Relaxed structures: Fm-3m NbN(100) on Pm-3m PrCd(100)

8 cells of NbN(100) on 5 of PrCd(100), with [010] along [012]; the film is strained by −2.3% and −2.3% in the plane and +1.1% along its normal. The learned potential PET-MAD placed the film on the substrate, for up to three pairs of terminations. DFT then relaxed up to 6 Å on each side of the interface, with the rest of the substrate held and the rest of the film rigid, and the same atoms of each slab alone.

The interface (15 Cd, 48 N, 48 Nb and 15 Pr atoms), relaxed in r2SCAN+rVV10:
126
Lattice="3.8496 7.6992 0 -7.6992 3.8496 0 0 0 38.4" pbc="T T F"
Cd -1.919 1.916 7.255
Cd -5.769 5.766 7.255
Cd -1.919 5.766 7.255
Cd 1.93 5.766 7.255
Cd -1.919 9.615 7.255
Pr -3.847 3.841 9.131
Pr 0.003 3.841 9.131
Pr -3.847 7.691 9.131
Pr 0.003 7.691 9.131
Pr -3.847 11.541 9.131
Cd -1.919 1.925 11.132
Cd -5.768 5.774 11.132
Cd -1.919 5.774 11.132
Cd 1.931 5.774 11.132
Cd -1.919 9.624 11.132
Pr -0.01 3.903 12.962
Pr -3.899 7.688 12.989
Pr 0.07 7.707 12.995
Pr -3.834 11.477 13.025
Pr -3.859 3.872 13.104
Cd -1.765 1.874 14.784
Cd -1.821 5.959 14.826
Cd -1.985 9.423 14.836
Cd -5.982 5.895 14.855
Cd 1.876 5.698 15.082
Pr -3.927 3.874 16.888
Pr -0.393 3.953 16.881
Pr -3.963 7.394 16.88
Pr 0.228 8.06 16.888
Pr -3.574 11.355 16.862
N -0.096 1.989 18.993
N -2.052 7.734 19.014
N -1.021 4.782 19.256
N -4.851 6.82 19.261
N 0.796 8.65 19.283
N -3.026 10.688 19.259
N -3.958 3.883 19.389
Nb -1.966 2.811 19.564
Nb -5.939 4.983 19.552
N 1.809 5.832 19.622
Nb -2.867 5.856 19.573
Nb -1.186 9.591 19.552
Nb 0.922 3.863 19.695
Nb -0.179 6.715 19.685
Nb 2.748 7.794 19.668
Nb -3.938 8.757 19.679
Nb -0.105 1.959 21.548
Nb -2.03 7.738 21.547
Nb -3.949 3.881 21.569
Nb -1.09 4.855 21.595
Nb -4.926 6.798 21.597
Nb 0.836 8.734 21.584
Nb -3 10.642 21.581
N -5.869 4.847 21.732
N -1.077 9.674 21.738
N -2.026 2.943 21.755
N 0.815 3.882 21.834
N -3.023 5.819 21.755
Nb 1.828 5.8 21.765
N -0.102 6.805 21.829
N 2.776 7.749 21.82
N -3.932 8.693 21.827
N -0.11 1.962 23.762
N -3.96 3.892 23.824
N -2.036 7.743 23.765
N -1.074 4.864 23.874
N -4.926 6.785 23.871
N 0.858 8.71 23.87
N -2.992 10.632 23.853
N 1.812 5.818 24.04
Nb -2.015 2.929 24.138
Nb 0.815 3.818 24.117
Nb -5.895 4.858 24.139
Nb -3.001 5.833 24.136
Nb -0.179 6.819 24.119
Nb 2.813 7.81 24.12
Nb -3.884 8.681 24.122
Nb -1.082 9.653 24.139
Nb -0.114 1.976 26.234
N -2.038 2.938 26.234
Nb -3.963 3.901 26.234
N 0.849 3.901 26.234
N -5.888 4.863 26.234
Nb -1.076 4.863 26.234
N -3.001 5.825 26.234
Nb 1.811 5.825 26.234
Nb -4.926 6.788 26.234
N -0.114 6.788 26.234
Nb -2.038 7.75 26.234
N 2.774 7.75 26.234
N -3.963 8.713 26.234
Nb 0.849 8.713 26.234
N -1.076 9.675 26.234
Nb -3.001 10.637 26.234
N -0.113 1.973 28.411
N -3.963 3.898 28.411
N -1.076 4.86 28.411
N 1.812 5.822 28.411
N -4.925 6.785 28.411
N -2.038 7.747 28.411
N 0.849 8.71 28.411
N -3 10.634 28.411
Nb -2.038 2.936 28.626
Nb 0.849 3.898 28.626
Nb -5.887 4.86 28.626
Nb -3 5.823 28.626
Nb -0.113 6.785 28.626
Nb 2.774 7.748 28.626
Nb -3.963 8.71 28.626
Nb -1.075 9.672 28.626
Nb -0.103 1.968 30.558
Nb -3.952 3.893 30.558
Nb -1.065 4.855 30.558
Nb 1.822 5.817 30.558
Nb -4.915 6.78 30.558
Nb -2.027 7.742 30.558
Nb 0.86 8.705 30.558
Nb -2.99 10.629 30.558
N -2.026 2.931 30.856
N 0.861 3.893 30.856
N -5.876 4.856 30.856
N -2.989 5.818 30.856
N -0.102 6.781 30.856
N 2.785 7.743 30.856
N -3.951 8.705 30.856
N -1.064 9.668 30.856

The strained slab of Fm-3m NbN(100) alone (48 N and 48 Nb atoms), relaxed in r2SCAN+rVV10:
96
Lattice="3.8496 7.6992 0 -7.6992 3.8496 0 0 0 25.6" pbc="T T F"
N -0.123 1.988 7.016
N -3.972 3.913 7.017
N -1.102 4.883 7.017
N 1.802 5.837 7.017
N -4.952 6.808 7.017
N -2.048 7.762 7.016
N 0.823 8.733 7.017
N -3.027 10.658 7.017
Nb -2.037 2.945 7.401
Nb 0.813 3.926 7.401
Nb -5.887 4.87 7.402
Nb -3.037 5.851 7.401
Nb -0.113 6.795 7.402
Nb 2.737 7.776 7.401
Nb -3.962 8.72 7.401
Nb -1.112 9.7 7.401
Nb -0.201 2.03 9.344
Nb -4.051 3.955 9.344
Nb -1.021 4.846 9.344
Nb 1.724 5.88 9.344
Nb -4.871 6.771 9.344
Nb -2.126 7.805 9.344
Nb 0.903 8.696 9.344
Nb -2.946 10.621 9.344
N -2.126 2.992 9.519
N 0.903 3.884 9.519
N -5.976 4.917 9.519
N -2.946 5.809 9.519
N -0.201 6.842 9.519
N 2.828 7.733 9.519
N -4.051 8.767 9.519
N -1.021 9.658 9.519
N -0.209 2.034 11.605
N -4.059 3.958 11.606
N -1.013 4.842 11.605
N 1.716 5.883 11.606
N -4.863 6.767 11.605
N -2.134 7.808 11.605
N 0.911 8.692 11.605
N -2.938 10.617 11.605
Nb -2.142 3 11.784
Nb 0.919 3.875 11.783
Nb -5.992 4.925 11.783
Nb -2.93 5.8 11.783
Nb -0.217 6.85 11.783
Nb 2.844 7.725 11.783
Nb -4.066 8.774 11.784
Nb -1.006 9.649 11.783
Nb -0.125 2.006 13.91
N -2.05 2.968 13.91
Nb -3.974 3.931 13.91
N 0.838 3.931 13.91
N -5.899 4.893 13.91
Nb -1.087 4.893 13.91
N -3.012 5.856 13.91
Nb 1.8 5.856 13.91
Nb -4.937 6.818 13.91
N -0.125 6.818 13.91
Nb -2.05 7.78 13.91
N 2.762 7.78 13.91
N -3.974 8.743 13.91
Nb 0.837 8.743 13.91
N -1.087 9.705 13.91
Nb -3.012 10.668 13.91
N -0.124 2.003 16.087
N -3.974 3.928 16.087
N -1.087 4.89 16.087
N 1.8 5.853 16.087
N -4.936 6.815 16.087
N -2.049 7.777 16.087
N 0.838 8.74 16.087
N -3.012 10.665 16.087
Nb -2.049 2.966 16.302
Nb 0.838 3.928 16.302
Nb -5.899 4.891 16.302
Nb -3.012 5.853 16.302
Nb -0.124 6.815 16.302
Nb 2.763 7.778 16.302
Nb -3.974 8.74 16.302
Nb -1.087 9.703 16.302
Nb -0.114 1.998 18.234
Nb -3.963 3.923 18.234
Nb -1.076 4.885 18.234
Nb 1.811 5.848 18.234
Nb -4.926 6.81 18.234
Nb -2.039 7.772 18.234
Nb 0.848 8.735 18.234
Nb -3.001 10.66 18.234
N -2.038 2.961 18.532
N 0.849 3.924 18.532
N -5.887 4.886 18.532
N -3 5.848 18.532
N -0.113 6.811 18.532
N 2.774 7.773 18.532
N -3.963 8.736 18.532
N -1.075 9.698 18.532

The interface (15 Cd, 48 N, 48 Nb and 15 Pr atoms), relaxed in r2SCAN+rVV10:
126
Lattice="3.8496 7.6992 0 -7.6992 3.8496 0 0 0 38.4" pbc="T T F"
Pr -3.85 3.844 7.613
Pr 0 3.844 7.613
Pr -3.85 7.694 7.613
Pr 0 7.694 7.613
Pr -3.85 11.544 7.613
Cd -1.923 1.922 9.414
Cd -5.773 5.771 9.414
Cd -1.923 5.772 9.414
Cd 1.927 5.772 9.414
Cd -1.923 9.621 9.414
Pr -0.001 0.002 11.475
Pr -3.85 3.852 11.475
Pr -0.001 3.852 11.475
Pr -3.85 7.701 11.475
Pr -0.001 7.701 11.475
Cd -2.048 1.858 13.261
Cd -5.601 5.796 13.255
Cd -2.115 5.924 13.434
Cd -2.115 9.558 13.534
Cd 2.327 5.688 13.626
Pr -0.021 3.603 14.773
Pr 0.164 7.592 15.096
Pr -4.027 4.093 15.296
Pr -3.459 7.866 16.336
Pr -3.892 11.092 16.378
Cd -1.905 2.133 16.831
Cd 1.355 5.276 16.93
Cd -1.523 5.402 16.852
Cd -6.01 6.03 16.988
Cd -0.931 9.55 17.207
N 3.481 7.059 19.082
N -3.334 7.987 19.104
N -1.401 2.221 19.247
N -2.321 5.108 19.211
Nb 2.555 5.169 19.546
Nb -4.192 6.048 19.522
Nb -1.466 7.031 19.518
Nb 1.599 7.974 19.515
Nb 0.47 1.26 19.579
Nb -3.243 3.242 19.587
Nb -0.476 4.116 19.596
Nb -2.433 9.895 19.589
N 1.52 3.191 19.676
N -5.243 4.149 19.69
N 0.534 6.086 19.664
N -0.405 8.947 19.671
Nb -1.378 2.26 21.531
Nb -2.343 5.095 21.521
Nb 3.425 7.021 21.499
Nb -3.304 8.021 21.483
N -4.213 6.109 21.718
N -1.437 7.006 21.726
N 1.56 8.041 21.709
N 0.486 1.23 21.759
Nb 1.522 3.11 21.811
N -3.332 3.172 21.789
Nb -5.245 4.234 21.821
N -0.391 4.18 21.791
N 2.454 5.102 21.786
Nb 0.534 6.167 21.826
Nb -0.412 8.88 21.816
N -2.335 9.942 21.803
N -1.353 2.124 23.833
N -2.38 5.211 23.83
N 3.401 7.116 23.794
N -3.283 7.919 23.79
Nb 0.622 1.286 23.994
Nb -3.167 3.238 24.047
N 1.457 3.299 24.02
N -5.194 4.042 24.025
N 0.564 5.958 24.028
Nb -4.354 6.058 23.983
Nb -1.305 7.073 23.978
Nb 1.423 7.962 23.968
Nb -5.108 9.003 24.046
N -0.448 9.077 24.023
Nb -0.569 4.096 24.051
Nb -2.476 9.875 24.05
N 0.541 1.267 26.176
Nb -1.384 2.23 26.176
N -3.308 3.192 26.176
Nb 1.504 3.192 26.176
Nb -5.233 4.154 26.176
N -0.421 4.155 26.176
Nb -2.346 5.117 26.176
N 2.466 5.117 26.176
N -4.271 6.079 26.176
Nb 0.541 6.079 26.176
N -1.384 7.042 26.176
Nb 3.428 7.042 26.176
Nb -3.308 8.004 26.176
N 1.504 8.004 26.176
Nb -0.421 8.967 26.176
N -2.346 9.929 26.176
N -1.383 2.227 28.352
N 1.504 3.189 28.352
N -5.233 4.151 28.352
N -2.346 5.114 28.352
N 0.542 6.076 28.352
N 3.429 7.039 28.352
N -3.308 8.001 28.352
N -0.421 8.963 28.352
Nb 0.542 1.265 28.567
Nb -3.308 3.189 28.567
Nb -0.421 4.152 28.567
Nb 2.467 5.114 28.567
Nb -4.27 6.077 28.567
Nb -1.383 7.039 28.567
Nb 1.504 8.001 28.567
Nb -2.345 9.926 28.567
Nb -1.373 2.222 30.5
Nb 1.515 3.184 30.5
Nb -5.222 4.146 30.5
Nb -2.335 5.109 30.5
Nb 0.552 6.071 30.5
Nb 3.439 7.034 30.5
Nb -3.297 7.996 30.5
Nb -0.41 8.959 30.5
N 0.553 1.26 30.797
N -3.296 3.185 30.797
N -0.409 4.147 30.797
N 2.478 5.11 30.797
N -4.259 6.072 30.797
N -1.372 7.035 30.797
N 1.516 7.997 30.797
N -2.334 9.922 30.797
